Relaxed structures: Pnma SnS(100) on P3221 SiO2(10-10)

6 cells of SnS(100) on 4 of SiO2(10-10), with [01-2] along [1-210]; the film is strained by +0.5% and −0.8% in the plane and +0.2% along its normal. The learned potential PET-MAD placed the film on the substrate, for up to three pairs of terminations. DFT then relaxed up to 6 Å on each side of the interface, with the rest of the substrate held and the rest of the film rigid, and the same atoms of each slab alone.

The interface (120 O, 48 S, 60 Si and 48 Sn atoms), relaxed in r2SCAN+rVV10:
276
Lattice="-9.748 0 0 -4.874 -10.7655 0 0 0 57.6" pbc="T T F"
O -10.149 -6.26 7.204
O -5.275 -6.26 7.204
O -5.275 -0.878 7.204
O -0.401 -0.878 7.204
Si -9.779 -7.012 8.455
Si -4.905 -7.012 8.455
Si -9.779 -1.629 8.455
Si -4.905 -1.629 8.455
O -10.487 -8.347 8.997
O -5.613 -8.347 8.997
O -10.487 -2.964 8.997
O -5.613 -2.964 8.997
O -8.673 -6.57 9.551
O -3.799 -6.57 9.551
O -8.673 -1.187 9.551
O -3.799 -1.187 9.551
O -12.494 -9.588 10.141
O -7.62 -9.588 10.141
O -7.62 -4.205 10.141
O -2.746 -4.205 10.141
Si -11.027 -8.972 10.387
Si -6.153 -8.972 10.387
Si -11.027 -3.589 10.387
Si -6.153 -3.589 10.387
Si -8.588 -5.385 10.663
Si -3.714 -5.385 10.663
Si -8.588 -0.003 10.663
Si -3.714 -0.003 10.663
O -10.067 -10.167 10.894
O -5.193 -10.167 10.894
O -10.067 -4.784 10.894
O -5.193 -4.784 10.894
O -11.06 -7.793 11.489
O -6.186 -7.793 11.489
O -6.186 -2.411 11.489
O -1.312 -2.411 11.489
O -8.052 -6.005 12.046
O -3.178 -6.005 12.046
O -8.052 -0.623 12.046
O -3.178 -0.623 12.046
Si -12.003 -7.187 12.65
Si -7.129 -7.187 12.65
Si -7.129 -1.804 12.65
Si -2.255 -1.804 12.65
O -12.946 -8.37 13.214
O -8.072 -8.37 13.214
O -8.072 -2.987 13.214
O -3.198 -2.987 13.214
O -11.078 -6.573 13.815
O -6.204 -6.573 13.815
O -6.204 -1.19 13.815
O -1.33 -1.19 13.815
O -10.093 -9.575 14.383
O -5.219 -9.575 14.383
O -10.093 -4.193 14.383
O -5.219 -4.193 14.383
Si -13.49 -8.971 14.609
Si -8.616 -8.971 14.609
Si -8.616 -3.588 14.609
Si -3.742 -3.588 14.609
Si -11.053 -5.383 14.909
Si -6.179 -5.383 14.909
Si -6.179 0 14.909
Si -1.305 0 14.909
O -12.53 -10.161 15.135
O -7.656 -10.161 15.135
O -7.656 -4.779 15.135
O -2.782 -4.779 15.135
O -8.641 -7.781 15.703
O -3.767 -7.781 15.703
O -8.641 -2.398 15.703
O -3.767 -2.398 15.703
O -10.51 -5.987 16.301
O -5.636 -5.987 16.301
O -5.636 -0.604 16.301
O -0.762 -0.604 16.301
Si -9.575 -7.177 16.869
Si -4.701 -7.177 16.869
Si -9.575 -1.794 16.869
Si -4.701 -1.794 16.869
O -10.51 -8.367 17.438
O -5.636 -8.367 17.438
O -10.51 -2.984 17.438
O -5.636 -2.984 17.438
O -8.641 -6.573 18.036
O -3.767 -6.573 18.036
O -8.641 -1.19 18.036
O -3.767 -1.19 18.036
O -12.53 -9.575 18.604
O -7.656 -9.575 18.604
O -7.656 -4.193 18.604
O -2.782 -4.193 18.604
Si -11.053 -8.971 18.83
Si -6.179 -8.971 18.83
Si -11.053 -3.588 18.83
Si -6.179 -3.588 18.83
Si -8.616 -5.383 19.13
Si -3.742 -5.383 19.13
Si -8.616 0 19.13
Si -3.742 0 19.13
O -10.093 -10.161 19.356
O -5.219 -10.161 19.356
O -10.093 -4.779 19.356
O -5.219 -4.779 19.356
O -11.078 -7.781 19.924
O -6.204 -7.781 19.924
O -6.204 -2.398 19.924
O -1.33 -2.398 19.924
O -8.073 -5.987 20.522
O -3.199 -5.987 20.522
O -8.073 -0.604 20.522
O -3.199 -0.604 20.522
Si -12.012 -7.177 21.09
Si -7.138 -7.177 21.09
Si -7.138 -1.794 21.09
Si -2.264 -1.794 21.09
O -12.947 -8.367 21.659
O -8.073 -8.367 21.659
O -8.073 -2.984 21.659
O -3.199 -2.984 21.659
O -11.078 -6.573 22.256
O -6.204 -6.573 22.256
O -6.204 -1.19 22.256
O -1.33 -1.19 22.256
O -10.093 -9.575 22.825
O -5.219 -9.575 22.825
O -10.093 -4.193 22.825
O -5.219 -4.193 22.825
Si -13.49 -8.971 23.051
Si -8.616 -8.971 23.051
Si -8.616 -3.588 23.051
Si -3.742 -3.588 23.051
Si -6.184 -5.37 23.338
Si -6.179 -0.001 23.349
Si -1.304 -0.001 23.345
Si -11.042 -5.385 23.36
O -12.527 -10.155 23.578
O -7.654 -10.163 23.568
O -7.667 -4.791 23.568
O -2.776 -4.78 23.583
O -8.62 -2.403 24.147
O -3.773 -2.402 24.15
O -8.678 -7.821 24.185
O -3.805 -7.804 24.176
O -5.595 -5.905 24.734
O -5.653 -0.622 24.742
O -0.749 -0.619 24.722
O -10.466 -5.976 24.751
Si -4.764 -7.159 25.299
Si -9.602 -1.836 25.293
Si -4.756 -1.847 25.301
Si -9.594 -7.201 25.358
O -5.858 -8.215 25.81
O -10.571 -3.054 25.753
O -5.686 -3.08 25.798
O -10.633 -8.289 25.948
O -8.589 -6.679 26.538
O -3.823 -6.605 26.513
O -8.681 -1.27 26.505
O -3.874 -1.278 26.532
O -7.944 -9.551 26.758
O -12.724 -9.555 26.929
Si -6.464 -8.963 27.102
O -7.679 -4.241 27.081
O -2.818 -4.181 27.114
Si -11.031 -3.623 27.197
O -5.524 -10.268 27.333
Si -11.261 -8.94 27.289
Si -6.217 -3.548 27.256
Si -13.736 -10.72 27.434
Si -8.781 -10.733 27.475
Si -8.636 -5.439 27.578
Si -3.792 -5.382 27.562
O -10.182 -4.963 27.585
O -10.322 -10.224 27.709
O -5.265 -4.783 27.825
O -10.796 -2.49 28.268
O -6.209 -2.334 28.262
O -6.491 -8.079 28.435
O -11.314 -7.905 28.509
S -3.229 -0.428 29.424
S -8.619 -0.191 29.52
Sn -12.299 -6.577 29.612
Sn -6.206 -1.103 29.883
Sn -8.247 -5.804 30.207
Sn -1.035 -1.855 30.158
Sn -6.496 -9.056 30.279
S -8.963 -8.155 30.634
S -10.743 -4.879 30.66
Sn -4.933 -3.949 30.817
S -5.856 -6.384 30.991
S -7.484 -3.371 31.028
S -12.524 -7.559 31.849
Sn -9.728 -8.564 33.075
Sn -11.583 -5.407 33.109
S -5.654 -0.25 33.104
S -4.124 -3.896 33.252
S -6.885 -9.26 33.5
S -8.356 -5.682 33.48
S -10.029 -2.164 33.501
Sn -6.038 -6.766 33.643
Sn -7.672 -3.211 33.675
Sn -14.364 -10.512 33.974
Sn -3.63 -1.384 33.985
Sn -8.02 -9.831 36.251
Sn -3.958 -8.036 36.251
Sn -9.645 -6.242 36.251
Sn -5.583 -4.448 36.251
Sn -1.522 -2.654 36.251
Sn -7.208 -0.859 36.251
S -11.318 -9.131 36.598
S -7.256 -7.337 36.598
S -3.194 -5.542 36.598
S -8.881 -3.748 36.598
S -4.819 -1.954 36.598
S -0.757 -0.16 36.598
S -8.475 -10.031 38.844
S -4.413 -8.237 38.844
S -10.1 -6.442 38.844
S -6.038 -4.648 38.844
S -1.976 -2.854 38.844
S -7.663 -1.06 38.844
Sn -5.179 -10.731 39.191
Sn -10.865 -8.937 39.191
Sn -6.804 -7.143 39.191
Sn -2.742 -5.348 39.191
Sn -8.428 -3.554 39.191
Sn -4.367 -1.76 39.191
Sn -7.009 -9.373 41.839
Sn -12.695 -7.579 41.839
Sn -8.633 -5.784 41.839
Sn -4.572 -3.99 41.839
Sn -10.258 -2.196 41.839
Sn -6.196 -0.402 41.839
S -13.459 -10.073 42.198
S -9.397 -8.279 42.198
S -5.335 -6.485 42.198
S -11.022 -4.69 42.198
S -6.96 -2.896 42.198
S -2.898 -1.102 42.198
S -6.553 -9.178 44.43
S -12.239 -7.384 44.43
S -8.177 -5.589 44.43
S -4.115 -3.795 44.43
S -9.802 -2.001 44.43
S -5.74 -0.207 44.43
Sn -13.912 -10.272 44.792
Sn -9.85 -8.478 44.792
Sn -5.788 -6.684 44.792
Sn -11.475 -4.889 44.792
Sn -7.413 -3.095 44.792
Sn -3.351 -1.301 44.792
Sn -8.083 -9.841 47.476
Sn -4.021 -8.046 47.476
Sn -9.707 -6.252 47.476
Sn -5.646 -4.458 47.476
Sn -1.584 -2.664 47.476
Sn -7.27 -0.869 47.476
S -11.372 -9.131 47.824
S -7.311 -7.337 47.824
S -3.249 -5.543 47.824
S -8.935 -3.748 47.824
S -4.874 -1.954 47.824
S -0.812 -0.16 47.824
S -8.54 -10.029 50.028
S -4.478 -8.235 50.028
S -10.165 -6.441 50.028
S -6.103 -4.647 50.028
S -2.041 -2.852 50.028
S -7.728 -1.058 50.028
Sn -5.257 -10.745 50.389
Sn -10.943 -8.95 50.389
Sn -6.881 -7.156 50.389
Sn -2.82 -5.362 50.389
Sn -8.506 -3.568 50.389
Sn -4.444 -1.773 50.389

The strained slab of Pnma SnS(100) alone (48 S and 48 Sn atoms), relaxed in r2SCAN+rVV10:
96
Lattice="-9.748 0 0 -4.874 -10.7655 0 0 0 33.6" pbc="T T F"
Sn -6.92 -9.354 6.944
Sn -12.606 -7.558 6.943
Sn -8.546 -5.765 6.945
Sn -4.483 -3.97 6.943
Sn -10.17 -2.176 6.945
Sn -6.108 -0.382 6.944
S -13.373 -10.067 7.306
S -9.312 -8.274 7.306
S -5.25 -6.479 7.306
S -10.937 -4.685 7.306
S -6.875 -2.891 7.306
S -2.814 -1.097 7.305
S -6.479 -9.175 9.499
S -12.166 -7.38 9.498
S -8.104 -5.586 9.5
S -4.043 -3.792 9.498
S -9.729 -1.998 9.499
S -5.667 -0.203 9.498
Sn -13.838 -10.258 9.866
Sn -9.777 -8.464 9.866
Sn -5.715 -6.67 9.866
Sn -11.401 -4.875 9.866
Sn -7.34 -3.081 9.866
Sn -3.278 -1.286 9.866
Sn -7.995 -9.821 12.538
Sn -3.933 -8.027 12.538
Sn -9.62 -6.233 12.538
Sn -5.558 -4.438 12.538
Sn -1.496 -2.644 12.538
Sn -7.183 -0.85 12.538
S -11.293 -9.121 12.885
S -7.231 -7.327 12.885
S -3.169 -5.533 12.885
S -8.856 -3.739 12.885
S -4.794 -1.944 12.885
S -0.732 -0.15 12.885
S -8.45 -10.021 15.131
S -4.388 -8.227 15.131
S -10.075 -6.433 15.131
S -6.013 -4.639 15.131
S -1.951 -2.844 15.131
S -7.638 -1.05 15.131
Sn -5.154 -10.722 15.478
Sn -10.84 -8.928 15.478
Sn -6.779 -7.133 15.478
Sn -2.717 -5.339 15.478
Sn -8.403 -3.545 15.478
Sn -4.342 -1.75 15.478
Sn -6.984 -9.363 18.125
Sn -12.67 -7.569 18.125
Sn -8.608 -5.775 18.125
Sn -4.547 -3.981 18.125
Sn -10.233 -2.186 18.125
Sn -6.171 -0.392 18.125
S -13.434 -10.064 18.485
S -9.372 -8.269 18.485
S -5.31 -6.475 18.485
S -10.997 -4.681 18.485
S -6.935 -2.886 18.485
S -2.873 -1.092 18.485
S -6.527 -9.168 20.717
S -12.214 -7.374 20.717
S -8.152 -5.58 20.717
S -4.09 -3.786 20.717
S -9.777 -1.991 20.717
S -5.715 -0.197 20.717
Sn -13.887 -10.263 21.078
Sn -9.825 -8.469 21.078
Sn -5.763 -6.674 21.078
Sn -11.45 -4.88 21.078
Sn -7.388 -3.086 21.078
Sn -3.326 -1.292 21.078
Sn -8.058 -9.831 23.763
Sn -3.996 -8.037 23.763
Sn -9.682 -6.243 23.763
Sn -5.621 -4.448 23.763
Sn -1.559 -2.654 23.763
Sn -7.245 -0.86 23.763
S -11.347 -9.122 24.111
S -7.286 -7.327 24.111
S -3.224 -5.533 24.111
S -8.91 -3.739 24.111
S -4.849 -1.945 24.111
S -0.787 -0.15 24.111
S -8.515 -10.02 26.315
S -4.453 -8.226 26.315
S -10.14 -6.431 26.315
S -6.078 -4.637 26.315
S -2.016 -2.843 26.315
S -7.703 -1.049 26.315
Sn -5.232 -10.735 26.676
Sn -10.918 -8.941 26.676
Sn -6.856 -7.147 26.676
Sn -2.795 -5.352 26.676
Sn -8.481 -3.558 26.676
Sn -4.419 -1.764 26.676

The interface (120 O, 48 S, 60 Si and 48 Sn atoms), relaxed in r2SCAN+rVV10:
276
Lattice="-9.748 0 0 -4.874 -10.7655 0 0 0 56" pbc="T T F"
O -8.764 -6.82 6.972
O -3.89 -6.82 6.972
O -8.764 -1.437 6.972
O -3.89 -1.437 6.972
O -11.87 -10.005 7.21
O -6.995 -10.005 7.21
O -6.995 -4.622 7.21
O -2.122 -4.622 7.21
Si -8.28 -5.601 7.761
Si -3.406 -5.601 7.761
Si -8.28 -0.218 7.761
Si -3.406 -0.218 7.761
Si -10.784 -9.182 7.979
Si -5.91 -9.182 7.979
Si -10.784 -3.799 7.979
Si -5.91 -3.799 7.979
O -9.342 -9.734 8.068
O -4.468 -9.734 8.068
O -9.342 -4.351 8.068
O -4.468 -4.351 8.068
O -11.064 -7.963 8.924
O -6.19 -7.963 8.924
O -6.19 -2.581 8.924
O -1.316 -2.581 8.924
O -7.778 -5.902 9.326
O -2.904 -5.902 9.326
O -7.778 -0.52 9.326
O -2.904 -0.52 9.326
Si -11.986 -7.179 10.021
Si -7.112 -7.179 10.021
Si -7.112 -1.796 10.021
Si -2.238 -1.796 10.021
O -12.996 -8.296 10.596
O -8.122 -8.296 10.596
O -8.122 -2.913 10.596
O -3.248 -2.913 10.596
O -11.05 -6.605 11.207
O -6.176 -6.605 11.207
O -6.176 -1.223 11.207
O -1.302 -1.223 11.207
O -10.09 -9.585 11.73
O -5.216 -9.585 11.73
O -10.09 -4.202 11.73
O -5.216 -4.202 11.73
Si -13.493 -8.963 11.975
Si -8.619 -8.963 11.975
Si -8.619 -3.581 11.975
Si -3.745 -3.581 11.975
Si -11.053 -5.383 12.276
Si -6.179 -5.383 12.276
Si -6.179 0 12.276
Si -1.305 0 12.276
O -12.53 -10.161 12.502
O -7.656 -10.161 12.502
O -7.656 -4.779 12.502
O -2.782 -4.779 12.502
O -8.641 -7.781 13.07
O -3.767 -7.781 13.07
O -8.641 -2.398 13.07
O -3.767 -2.398 13.07
O -10.51 -5.987 13.668
O -5.636 -5.987 13.668
O -5.636 -0.604 13.668
O -0.762 -0.604 13.668
Si -9.575 -7.177 14.237
Si -4.701 -7.177 14.237
Si -9.575 -1.794 14.237
Si -4.701 -1.794 14.237
O -10.51 -8.367 14.805
O -5.636 -8.367 14.805
O -10.51 -2.984 14.805
O -5.636 -2.984 14.805
O -8.641 -6.573 15.403
O -3.767 -6.573 15.403
O -8.641 -1.19 15.403
O -3.767 -1.19 15.403
O -12.53 -9.575 15.971
O -7.656 -9.575 15.971
O -7.656 -4.193 15.971
O -2.782 -4.193 15.971
Si -11.053 -8.971 16.197
Si -6.179 -8.971 16.197
Si -11.053 -3.588 16.197
Si -6.179 -3.588 16.197
Si -8.616 -5.383 16.497
Si -3.742 -5.383 16.497
Si -8.616 0 16.497
Si -3.742 0 16.497
O -10.093 -10.161 16.723
O -5.219 -10.161 16.723
O -10.093 -4.779 16.723
O -5.219 -4.779 16.723
O -11.078 -7.781 17.291
O -6.204 -7.781 17.291
O -6.204 -2.398 17.291
O -1.33 -2.398 17.291
O -8.073 -5.987 17.889
O -3.199 -5.987 17.889
O -8.073 -0.604 17.889
O -3.199 -0.604 17.889
Si -12.012 -7.177 18.458
Si -7.138 -7.177 18.458
Si -7.138 -1.794 18.458
Si -2.264 -1.794 18.458
O -12.947 -8.367 19.026
O -8.073 -8.367 19.026
O -8.073 -2.984 19.026
O -3.199 -2.984 19.026
O -11.078 -6.573 19.624
O -6.204 -6.573 19.624
O -6.204 -1.19 19.624
O -1.33 -1.19 19.624
O -10.093 -9.575 20.192
O -5.219 -9.575 20.192
O -10.093 -4.193 20.192
O -5.219 -4.193 20.192
Si -13.49 -8.971 20.418
Si -8.616 -8.971 20.418
Si -8.616 -3.588 20.418
Si -3.742 -3.588 20.418
Si -11.053 -5.383 20.718
Si -6.179 -5.383 20.718
Si -6.179 0 20.718
Si -1.305 0 20.718
O -12.53 -10.161 20.944
O -7.656 -10.161 20.944
O -7.656 -4.779 20.944
O -2.782 -4.779 20.944
O -8.641 -7.781 21.512
O -3.767 -7.781 21.512
O -8.641 -2.398 21.512
O -3.767 -2.398 21.512
O -10.508 -5.98 22.11
O -5.632 -5.978 22.111
O -5.632 -0.609 22.106
O -0.744 -0.587 22.113
Si -9.612 -7.203 22.666
Si -4.663 -7.136 22.691
Si -9.578 -1.798 22.67
Si -4.707 -1.804 22.682
O -10.584 -8.409 23.135
O -10.512 -2.999 23.201
O -5.578 -8.301 23.328
O -5.675 -2.954 23.286
O -3.708 -6.467 23.81
O -3.752 -1.23 23.843
O -8.742 -6.629 23.904
O -8.673 -1.267 23.891
O -7.669 -9.609 24.209
O -12.62 -9.657 24.327
O -7.647 -4.282 24.388
O -2.793 -4.033 24.39
Si -11.147 -9.033 24.511
Si -6.224 -9.004 24.619
Si -11.039 -3.504 24.634
Si -6.208 -3.604 24.661
Si -8.657 -10.72 24.841
Si -3.696 -5.269 24.904
O -10.196 -10.257 24.975
Si -8.664 -5.398 24.951
Si -8.683 -0.043 24.952
O -5.295 -10.216 25.149
O -10.114 -4.721 25.18
O -5.196 -4.749 25.174
O -11.261 -7.825 25.572
O -1.262 -2.225 25.66
O -6.423 -7.92 25.808
O -6.336 -2.468 25.824
O -3.05 -5.797 26.278
O -3.221 -0.495 26.274
O -8.114 -6.025 26.372
O -8.164 -0.655 26.372
O -8.926 -8.574 26.525
Si -7.701 -7.593 26.745
Si -12.259 -7.271 26.711
Si -2.302 -1.71 26.794
Si -7.524 -2.063 26.861
O -3.749 -8.242 26.983
O -8.522 -3.251 27.171
O -3.046 -2.942 27.421
Sn -9.757 -9.142 28.365
S -11.237 -6.953 28.558
Sn -8.778 -4.84 28.574
S -7.34 -7.89 28.836
Sn -4.446 -7.632 28.878
Sn -1.129 -0.554 29.103
Sn -3.206 -3.972 29.249
Sn -6.515 -1.996 29.299
S -13.588 -10.123 29.468
S -6.209 -4.44 29.493
S -4.193 -1.392 29.707
S -10.4 -2.913 29.778
S -6.67 -10.762 31.527
S -7.392 -1.79 31.635
S -10.701 -9.021 31.719
S -9.073 -5.53 31.852
S -4.986 -7.221 31.954
Sn -13.042 -10.046 32.072
Sn -5.779 -4.745 32.188
S -3.394 -3.693 32.187
Sn -9.782 -3.091 32.276
Sn -4.084 -1.193 32.269
Sn -7.191 -8.288 32.422
Sn -11.238 -6.688 32.514
Sn -9.325 -9.634 34.82
Sn -3.639 -7.84 34.82
Sn -7.701 -6.045 34.82
Sn -2.015 -4.251 34.82
Sn -6.076 -2.457 34.82
Sn -0.39 -0.662 34.82
S -11.714 -10.728 35.167
S -6.028 -8.934 35.167
S -10.09 -7.14 35.167
S -4.403 -5.345 35.167
S -8.465 -3.551 35.167
S -2.779 -1.757 35.167
S -8.87 -9.834 37.413
S -12.932 -8.04 37.413
S -7.246 -6.246 37.413
S -11.307 -4.451 37.413
S -5.621 -2.657 37.413
S -9.683 -0.863 37.413
Sn -12.167 -10.534 37.76
Sn -6.48 -8.74 37.76
Sn -10.542 -6.946 37.76
Sn -4.856 -5.152 37.76
Sn -8.917 -3.357 37.76
Sn -3.231 -1.563 37.76
Sn -10.337 -9.176 40.408
Sn -4.651 -7.382 40.408
Sn -8.712 -5.587 40.408
Sn -3.026 -3.793 40.408
Sn -7.088 -1.999 40.408
Sn -1.401 -0.205 40.408
S -13.635 -9.876 40.767
S -7.949 -8.082 40.767
S -12.01 -6.288 40.767
S -6.324 -4.493 40.767
S -10.386 -2.699 40.767
S -4.699 -0.905 40.767
S -10.793 -8.981 42.999
S -5.107 -7.187 42.999
S -9.168 -5.392 42.999
S -3.482 -3.598 42.999
S -7.544 -1.804 42.999
S -1.857 -0.01 42.999
Sn -13.182 -10.075 43.361
Sn -7.496 -8.281 43.361
Sn -11.557 -6.487 43.361
Sn -5.871 -4.693 43.361
Sn -9.933 -2.898 43.361
Sn -4.246 -1.104 43.361
Sn -9.263 -9.644 46.045
Sn -3.577 -7.849 46.045
Sn -7.638 -6.055 46.045
Sn -1.952 -4.261 46.045
Sn -6.014 -2.467 46.045
Sn -0.327 -0.672 46.045
S -11.659 -10.729 46.394
S -5.973 -8.934 46.394
S -10.035 -7.14 46.394
S -4.348 -5.346 46.394
S -8.41 -3.551 46.394
S -2.724 -1.757 46.394
S -8.806 -9.832 48.597
S -12.867 -8.038 48.597
S -7.181 -6.244 48.597
S -11.243 -4.45 48.597
S -5.556 -2.655 48.597
S -9.618 -0.861 48.597
Sn -12.089 -10.548 48.959
Sn -6.403 -8.754 48.959
Sn -10.464 -6.959 48.959
Sn -4.778 -5.165 48.959
Sn -8.84 -3.371 48.959
Sn -3.153 -1.577 48.959
